Relaxed structures from a DFT study of Ti on Al's site at the top of the slip by [001] on (110) in RuAl (Pm-3m)

They can include metastable forms and reference structures, such as a clean host or a free molecule. Learned potentials proposed many of the starting structures, and made any amorphous part.

A guest at one site (Al59Ru60Ti, net moment 4.3 μB), relaxed in r2SCAN with the slip held:
120
Lattice="0 8.4377 0 -8.9495 0 0 -1.4916 0 21.4073" pbc="T T T"
Al -7.458 0 1.017
Al -4.478 0 1.014
Al -1.489 0 1.013
Ru -8.949 2.109 1.04
Ru -5.967 2.11 1.041
Ru -2.983 2.109 1.041
Al -7.458 4.219 1.015
Al -4.476 4.219 1.016
Al -1.491 4.219 1.016
Ru -8.949 6.328 1.04
Ru -5.967 6.328 1.041
Ru -2.983 6.329 1.041
Ru -8.949 0 3.119
Ru -5.967 0 3.12
Ru -2.983 0 3.112
Ru -8.949 4.219 3.119
Ru -5.967 4.219 3.119
Ru -2.983 4.219 3.117
Al -7.458 2.11 3.161
Al -4.477 2.11 3.158
Al -1.49 2.11 3.159
Al -7.458 6.328 3.161
Al -4.477 6.328 3.158
Al -1.49 6.327 3.159
Al -7.457 0 5.221
Al -4.471 0 5.215
Al -1.496 0 5.213
Al -7.458 4.219 5.222
Al -4.476 4.219 5.221
Al -1.491 4.219 5.22
Ru -8.949 2.106 5.272
Ru -5.967 2.106 5.272
Ru -2.984 2.108 5.263
Ru -8.949 6.332 5.272
Ru -5.967 6.332 5.272
Ru -2.984 6.329 5.263
Ru -8.945 0 7.349
Ru -2.982 0 7.335
Ru -8.954 4.219 7.335
Ru -5.962 4.219 7.336
Ru -2.982 4.219 7.329
Ru -5.971 0 7.351
Al -7.458 2.127 7.382
Al -4.466 2.113 7.379
Al -1.501 2.113 7.379
Al -7.458 6.31 7.382
Al -4.466 6.324 7.379
Al -1.501 6.325 7.379
Ti -7.457 0 9.342
Al -4.458 0 9.311
Al -1.508 0 9.311
Al -7.459 4.219 9.298
Al -4.456 4.219 9.301
Al -1.51 4.219 9.301
Ru -8.965 2.126 9.602
Ru -5.951 2.126 9.603
Ru -2.983 2.109 9.62
Ru -8.965 6.311 9.602
Ru -5.951 6.311 9.603
Ru -2.983 6.329 9.62
Ru -4.491 0 11.747
Ru -1.475 0 11.748
Ru -7.455 4.219 11.741
Ru -4.451 4.219 11.748
Ru -1.514 4.219 11.747
Ru -7.463 0 11.803
Al -8.961 2.125 12.056
Al -5.954 2.123 12.056
Al -2.984 2.096 12.062
Al -8.961 6.313 12.056
Al -5.954 6.315 12.056
Al -2.984 6.342 12.062
Al -8.96 0 13.991
Al -5.956 0 13.99
Al -2.983 0 13.972
Ru -7.459 2.111 14.019
Ru -4.474 2.111 14.03
Ru -1.493 2.11 14.029
Al -8.951 4.219 13.968
Al -5.964 4.219 13.968
Al -2.981 4.219 13.983
Ru -7.459 6.326 14.019
Ru -4.474 6.327 14.03
Ru -1.493 6.327 14.029
Ru -7.458 0 16.094
Ru -4.472 0 16.098
Ru -1.494 0 16.099
Al -8.948 2.109 16.135
Al -5.968 2.109 16.136
Al -2.983 2.111 16.14
Ru -7.457 4.219 16.087
Ru -4.477 4.219 16.093
Ru -1.489 4.219 16.095
Al -8.948 6.329 16.135
Al -5.968 6.329 16.136
Al -2.983 6.327 16.14
Al -8.949 0 18.202
Al -5.967 0 18.202
Al -2.983 0 18.206
Ru -7.458 2.109 18.24
Ru -4.476 2.11 18.242
Ru -1.49 2.11 18.242
Al -8.946 4.219 18.201
Al -5.969 4.219 18.201
Al -2.984 4.219 18.202
Ru -7.458 6.328 18.24
Ru -4.476 6.328 18.242
Ru -1.49 6.328 18.242
Ru -7.459 0 20.319
Ru -4.476 0 20.32
Ru -1.49 0 20.32
Al -8.948 2.11 20.344
Al -5.967 2.11 20.345
Al -2.983 2.109 20.344
Ru -7.458 4.219 20.319
Ru -4.476 4.219 20.32
Ru -1.492 4.219 20.318
Al -8.948 6.328 20.344
Al -5.967 6.328 20.345
Al -2.983 6.328 20.344

A guest at one site (Al59Ru60Ti, net moment 4.6 μB), relaxed in r2SCAN with the slip held:
120
Lattice="0 8.4377 0 -8.9495 0 0 -1.4916 0 21.4073" pbc="T T T"
Al -7.459 0.001 1.018
Al -4.475 -0.001 1.016
Ru -8.95 2.109 1.032
Ru -5.965 2.109 1.032
Ru -2.983 2.109 1.024
Al -7.459 4.218 1.018
Al -4.475 4.22 1.016
Al -1.492 4.22 1.017
Ru -8.948 6.328 1.04
Ru -5.966 6.328 1.04
Ru -2.983 6.328 1.039
Al -1.492 8.437 1.017
Ru -8.95 0.002 3.122
Ru -5.966 0.002 3.122
Al -7.459 2.109 3.142
Al -4.46 2.109 3.135
Al -1.505 2.109 3.136
Ru -8.95 4.217 3.122
Ru -5.966 4.217 3.122
Ru -2.983 4.221 3.118
Ru -2.983 8.436 3.118
Al -7.458 6.328 3.156
Al -4.475 6.328 3.161
Al -1.491 6.328 3.16
Al -7.458 -0.001 5.225
Ru -8.963 2.109 5.244
Ru -5.952 2.109 5.241
Al -7.458 4.22 5.225
Al -4.47 4.224 5.224
Al -1.497 4.224 5.224
Al -4.47 8.432 5.224
Al -1.497 8.432 5.224
Ru -2.983 2.109 5.269
Ru -8.948 6.328 5.269
Ru -5.968 6.328 5.27
Ru -2.983 6.328 5.268
Ru -2.983 0.005 7.341
Ti -7.456 2.109 7.331
Ru -8.957 4.234 7.342
Ru -5.958 4.234 7.342
Ru -2.983 4.214 7.341
Ru -8.957 8.423 7.342
Ru -5.958 8.423 7.342
Al -4.478 2.109 7.391
Al -1.49 2.109 7.392
Al -7.459 6.328 7.387
Al -4.458 6.328 7.39
Al -1.51 6.328 7.389
Al -7.458 0.003 9.312
Al -4.469 -0.001 9.315
Al -1.496 0.001 9.314
Al -7.458 4.216 9.312
Al -4.469 4.219 9.315
Al -1.496 4.217 9.314
Ru -8.954 2.109 9.621
Ru -5.959 2.109 9.621
Ru -2.984 2.109 9.621
Ru -8.952 6.328 9.613
Ru -5.97 6.328 9.614
Ru -2.981 6.328 9.619
Ru -7.455 0.003 11.751
Ru -4.468 -0.001 11.757
Ru -7.455 4.216 11.751
Ru -4.468 4.22 11.757
Ru -1.5 4.221 11.756
Ru -1.5 8.436 11.756
Al -8.954 2.109 12.064
Al -5.964 2.109 12.064
Al -2.983 2.109 12.063
Al -8.95 6.328 12.059
Al -5.965 6.328 12.06
Al -2.984 6.328 12.063
Al -5.966 0 13.976
Al -2.982 0 13.982
Ru -7.459 2.109 14.028
Ru -4.475 2.109 14.03
Ru -1.492 2.109 14.031
Al -8.949 4.22 13.974
Al -5.966 4.219 13.976
Al -2.982 4.219 13.982
Ru -7.459 6.328 14.026
Ru -4.476 6.328 14.03
Ru -1.492 6.328 14.029
Al -8.949 8.437 13.974
Ru -7.458 0 16.094
Ru -4.476 0 16.096
Ru -1.489 0 16.095
Al -8.949 2.109 16.138
Al -5.967 2.109 16.137
Al -2.983 2.109 16.138
Ru -7.458 4.219 16.094
Ru -4.476 4.219 16.096
Ru -1.489 4.219 16.095
Al -8.95 6.328 16.137
Al -5.967 6.328 16.138
Al -2.983 6.328 16.14
Al -8.949 0 18.203
Al -5.968 0 18.202
Al -2.982 0 18.201
Ru -7.458 2.109 18.239
Ru -4.475 2.109 18.238
Ru -1.491 2.109 18.239
Al -8.949 4.219 18.203
Al -5.968 4.219 18.202
Al -2.982 4.219 18.201
Ru -7.459 6.328 18.241
Ru -4.476 6.328 18.242
Ru -1.491 6.328 18.242
Ru -7.458 0 20.32
Ru -4.475 0 20.318
Ru -1.492 0 20.319
Al -8.949 2.109 20.34
Al -5.968 2.109 20.336
Al -2.98 2.109 20.336
Ru -7.458 4.219 20.32
Ru -4.475 4.219 20.318
Ru -1.492 4.219 20.319
Al -8.949 6.328 20.344
Al -5.967 6.328 20.345
Al -2.982 6.328 20.345

A guest at one site (Al59Ru60Ti, net moment 4.8 μB), relaxed in r2SCAN with the slip held:
120
Lattice="0 8.4377 0 -8.9495 0 0 -1.4916 0 21.4073" pbc="T T T"
Al -7.459 0 1.009
Al -4.463 0 1
Al -1.504 0 1.001
Ru -8.949 2.108 1.039
Ru -5.966 2.108 1.039
Ru -2.983 2.111 1.033
Al -7.458 4.219 1.016
Al -4.475 4.219 1.018
Al -1.492 4.219 1.018
Ru -8.949 6.33 1.039
Ru -5.966 6.33 1.039
Ru -2.983 6.327 1.033
Ru -8.964 0 3.102
Ru -5.951 0 3.101
Ru -2.984 0 3.124
Ru -8.95 4.219 3.124
Ru -5.966 4.219 3.123
Ru -2.982 4.219 3.119
Al -7.458 2.112 3.155
Al -4.467 2.114 3.151
Al -1.5 2.114 3.15
Al -7.458 6.325 3.155
Al -4.467 6.323 3.151
Al -1.5 6.324 3.15
Ti -7.458 0 5.217
Al -4.484 0 5.229
Al -1.483 0 5.228
Al -7.457 4.219 5.225
Al -4.455 4.219 5.228
Al -1.512 4.219 5.229
Ru -8.964 2.124 5.266
Ru -5.952 2.123 5.265
Ru -2.983 2.1 5.271
Ru -8.964 6.314 5.266
Ru -5.952 6.314 5.265
Ru -2.983 6.338 5.271
Ru -2.981 0 7.342
Ru -8.947 4.219 7.337
Ru -5.967 4.219 7.336
Ru -2.983 4.219 7.344
Ru -8.96 0 7.359
Ru -5.955 0 7.359
Al -7.459 2.108 7.385
Al -4.472 2.112 7.396
Al -1.496 2.114 7.396
Al -7.459 6.329 7.385
Al -4.472 6.325 7.396
Al -1.496 6.324 7.396
Al -7.458 0 9.318
Al -4.462 0 9.322
Al -1.503 0 9.324
Al -7.456 4.219 9.305
Al -4.481 4.219 9.307
Al -1.486 4.219 9.307
Ru -8.947 2.108 9.617
Ru -5.97 2.106 9.617
Ru -2.984 2.115 9.618
Ru -8.947 6.33 9.617
Ru -5.97 6.332 9.617
Ru -2.984 6.322 9.618
Ru -7.461 4.219 11.748
Ru -7.454 0 11.757
Ru -4.479 0 11.759
Ru -1.487 0 11.759
Ru -4.47 4.219 11.75
Ru -1.496 4.219 11.751
Al -8.949 2.111 12.059
Al -5.967 2.113 12.059
Al -2.984 2.107 12.061
Al -8.949 6.327 12.059
Al -5.967 6.325 12.059
Al -2.984 6.33 12.061
Al -8.948 0 13.977
Al -5.967 0 13.978
Al -2.982 0 13.977
Ru -7.459 2.111 14.027
Ru -4.476 2.11 14.026
Ru -1.492 2.11 14.026
Al -8.95 4.219 13.972
Al -5.964 4.219 13.974
Al -2.983 4.219 13.976
Ru -7.459 6.327 14.027
Ru -4.476 6.328 14.026
Ru -1.492 6.328 14.026
Ru -7.458 0 16.093
Ru -4.475 0 16.092
Ru -1.491 0 16.093
Al -8.95 2.108 16.136
Al -5.967 2.11 16.136
Al -2.983 2.11 16.135
Ru -7.459 4.219 16.091
Ru -4.475 4.219 16.094
Ru -1.49 4.219 16.093
Al -8.95 6.329 16.136
Al -5.967 6.328 16.136
Al -2.983 6.328 16.135
Al -8.949 0 18.199
Al -5.969 0 18.196
Al -2.981 0 18.195
Ru -7.458 2.11 18.239
Ru -4.475 2.11 18.24
Ru -1.492 2.11 18.239
Al -8.949 4.219 18.2
Al -5.967 4.219 18.201
Al -2.982 4.219 18.201
Ru -7.458 6.328 18.239
Ru -4.475 6.328 18.24
Ru -1.492 6.328 18.239
Ru -7.458 0 20.314
Ru -4.475 0 20.306
Ru -1.493 0 20.314
Al -8.949 2.108 20.343
Al -5.967 2.111 20.342
Al -2.982 2.111 20.342
Ru -7.46 4.219 20.317
Ru -4.476 4.219 20.317
Ru -1.49 4.219 20.317
Al -8.949 6.33 20.343
Al -5.967 6.327 20.342
Al -2.982 6.327 20.342

A guest at one site (Al59Ru60Ti, net moment 4.8 μB), relaxed in r2SCAN with the slip held:
120
Lattice="0 8.4377 0 -8.9495 0 0 -1.4916 0 21.4073" pbc="T T T"
Al -7.458 0.004 1.021
Ru -8.968 2.109 1.018
Ru -5.947 2.109 1.017
Ru -2.983 2.109 1.039
Al -7.458 4.214 1.021
Al -4.469 4.225 1.01
Al -1.498 4.225 1.009
Ru -8.945 6.328 1.043
Ru -5.97 6.328 1.043
Ru -2.983 6.328 1.038
Al -4.469 8.431 1.01
Al -1.498 8.432 1.009
Ru -2.983 0.009 3.121
Ru -8.965 4.235 3.123
Ru -5.951 4.235 3.124
Ru -2.983 4.21 3.121
Ru -8.965 8.421 3.123
Ru -5.951 8.421 3.124
Ti -7.458 2.109 3.152
Al -4.483 2.109 3.159
Al -1.484 2.109 3.16
Al -7.458 6.328 3.162
Al -4.454 6.328 3.16
Al -1.512 6.328 3.159
Al -7.458 4.22 5.228
Al -4.467 4.223 5.235
Al -1.499 4.223 5.234
Al -7.458 8.436 5.228
Al -4.467 8.433 5.235
Al -1.499 8.433 5.234
Ru -8.963 2.109 5.286
Ru -5.953 2.109 5.286
Ru -2.983 2.109 5.269
Ru -8.949 6.328 5.269
Ru -5.967 6.328 5.269
Ru -2.983 6.328 5.273
Ru -8.949 0.003 7.338
Ru -5.966 0.003 7.339
Ru -8.949 4.216 7.338
Ru -5.966 4.216 7.339
Ru -2.982 4.221 7.347
Ru -2.982 8.436 7.347
Al -7.459 2.109 7.395
Al -4.466 2.109 7.405
Al -1.502 2.109 7.405
Al -7.458 6.328 7.39
Al -4.477 6.328 7.388
Al -1.49 6.328 7.388
Al -7.458 0.001 9.306
Al -7.458 4.218 9.306
Al -4.477 4.22 9.31
Al -1.489 4.221 9.31
Al -4.477 8.437 9.31
Al -1.489 8.436 9.31
Ru -8.95 2.109 9.618
Ru -5.968 2.109 9.619
Ru -2.983 2.109 9.621
Ru -8.944 6.328 9.618
Ru -5.97 6.328 9.617
Ru -2.984 6.328 9.617
Ru -7.458 0 11.748
Ru -7.458 4.219 11.748
Ru -4.475 0 11.75
Ru -1.49 0 11.751
Ru -4.475 4.219 11.75
Ru -1.49 4.219 11.751
Al -8.949 2.109 12.057
Al -5.967 2.109 12.058
Al -2.983 2.109 12.06
Al -8.95 6.328 12.058
Al -5.967 6.328 12.059
Al -2.983 6.328 12.059
Al -8.949 0 13.974
Al -5.966 0 13.973
Al -2.982 0 13.973
Ru -7.459 2.109 14.023
Ru -4.476 2.109 14.024
Ru -1.491 2.109 14.024
Al -8.949 4.219 13.974
Al -5.966 4.219 13.973
Al -2.982 4.219 13.973
Ru -7.459 6.328 14.026
Ru -4.476 6.328 14.026
Ru -1.492 6.328 14.026
Ru -7.457 0 16.091
Ru -4.475 0 16.091
Ru -1.492 0 16.092
Al -8.949 2.109 16.132
Al -5.969 2.109 16.129
Al -2.981 2.109 16.129
Ru -7.457 4.219 16.091
Ru -4.475 4.219 16.091
Ru -1.492 4.219 16.092
Al -8.95 6.328 16.135
Al -5.967 6.328 16.137
Al -2.983 6.328 16.137
Al -8.949 0.002 18.199
Ru -7.457 2.109 18.233
Ru -4.474 2.109 18.226
Ru -1.492 2.109 18.234
Al -8.949 4.217 18.199
Al -5.967 4.22 18.199
Al -2.982 4.22 18.2
Ru -7.46 6.328 18.239
Ru -4.475 6.328 18.24
Ru -1.49 6.328 18.24
Al -5.967 8.437 18.199
Al -2.982 8.436 18.2
Ru -7.46 0.002 20.318
Ru -1.49 0.001 20.318
Al -8.949 2.109 20.336
Al -5.955 2.109 20.323
Al -2.993 2.109 20.324
Ru -7.46 4.217 20.318
Ru -4.475 4.221 20.313
Ru -1.49 4.218 20.318
Al -8.949 6.328 20.343
Al -5.968 6.328 20.346
Al -2.982 6.328 20.346
Ru -4.475 8.436 20.313

A guest at one site (Al59Ru60Ti, net moment 4.7 μB), relaxed in r2SCAN with the slip held:
120
Lattice="0 8.4377 0 -8.9495 0 0 -1.4916 0 21.4073" pbc="T T T"
Ti -7.458 0 1.028
Al -4.482 0 1.016
Al -1.485 0 1.016
Ru -8.965 2.125 1.04
Ru -5.95 2.125 1.04
Ru -2.983 2.101 1.041
Al -7.458 4.219 1.017
Al -4.456 4.219 1.018
Al -1.511 4.219 1.017
Ru -8.965 6.313 1.04
Ru -5.95 6.312 1.04
Ru -2.983 6.337 1.041
Ru -8.968 0 3.146
Ru -5.948 0 3.145
Ru -2.982 0 3.12
Ru -8.946 4.219 3.121
Ru -5.97 4.219 3.121
Ru -2.982 4.219 3.124
Al -7.458 2.106 3.157
Al -4.469 2.116 3.167
Al -1.498 2.116 3.167
Al -7.458 6.331 3.157
Al -4.469 6.321 3.167
Al -1.498 6.321 3.167
Al -7.458 0 5.235
Al -4.461 0 5.246
Al -1.504 0 5.247
Al -7.457 4.219 5.23
Al -4.475 4.219 5.224
Al -1.491 4.219 5.225
Ru -8.948 2.108 5.27
Ru -5.968 2.107 5.27
Ru -2.984 2.111 5.275
Ru -8.948 6.33 5.27
Ru -5.968 6.331 5.27
Ru -2.984 6.327 5.275
Ru -8.949 0 7.344
Ru -5.966 0 7.343
Ru -8.95 4.219 7.338
Ru -5.965 4.219 7.338
Ru -2.982 4.219 7.339
Ru -2.983 0 7.351
Al -7.459 2.11 7.389
Al -4.476 2.11 7.39
Al -1.492 2.109 7.39
Al -7.459 6.328 7.389
Al -4.476 6.328 7.39
Al -1.492 6.328 7.39
Al -7.458 0 9.309
Al -4.477 0 9.312
Al -1.489 0 9.312
Al -7.458 4.219 9.305
Al -4.475 4.219 9.305
Al -1.491 4.219 9.306
Ru -8.949 2.11 9.614
Ru -5.967 2.11 9.615
Ru -2.984 2.111 9.616
Ru -8.949 6.328 9.614
Ru -5.967 6.328 9.615
Ru -2.984 6.327 9.616
Ru -7.457 0 11.749
Ru -7.458 4.219 11.747
Ru -4.473 4.219 11.747
Ru -1.493 4.219 11.748
Ru -4.477 0 11.75
Ru -1.488 0 11.751
Al -8.95 2.11 12.056
Al -5.967 2.11 12.057
Al -2.984 2.109 12.056
Al -8.95 6.327 12.056
Al -5.967 6.327 12.057
Al -2.984 6.329 12.056
Al -8.949 0 13.972
Al -5.968 0 13.969
Al -2.98 0 13.968
Ru -7.459 2.11 14.023
Ru -4.475 2.11 14.024
Ru -1.492 2.109 14.022
Al -8.95 4.219 13.971
Al -5.966 4.219 13.972
Al -2.982 4.219 13.973
Ru -7.459 6.328 14.023
Ru -4.475 6.328 14.024
Ru -1.492 6.328 14.022
Ru -7.458 0 16.087
Ru -4.474 0 16.081
Ru -1.492 0 16.088
Al -8.95 2.108 16.134
Al -5.968 2.11 16.133
Al -2.982 2.111 16.133
Ru -7.459 4.219 16.09
Ru -4.475 4.219 16.09
Ru -1.49 4.219 16.091
Al -8.95 6.33 16.134
Al -5.968 6.328 16.133
Al -2.982 6.327 16.133
Al -8.95 0 18.194
Al -5.959 0 18.183
Al -2.989 0 18.185
Ru -7.459 2.109 18.239
Ru -4.475 2.109 18.233
Ru -1.49 2.109 18.239
Al -8.949 4.219 18.2
Al -5.966 4.219 18.202
Al -2.984 4.219 18.202
Ru -7.459 6.329 18.239
Ru -4.475 6.328 18.233
Ru -1.49 6.328 18.239
Ru -7.444 0 20.302
Ru -4.476 0 20.318
Ru -1.505 0 20.303
Al -8.949 2.11 20.344
Al -5.96 2.114 20.336
Al -2.989 2.114 20.336
Ru -7.458 4.219 20.321
Ru -4.476 4.219 20.316
Ru -1.492 4.219 20.32
Al -8.949 6.328 20.344
Al -5.96 6.323 20.336
Al -2.989 6.324 20.336
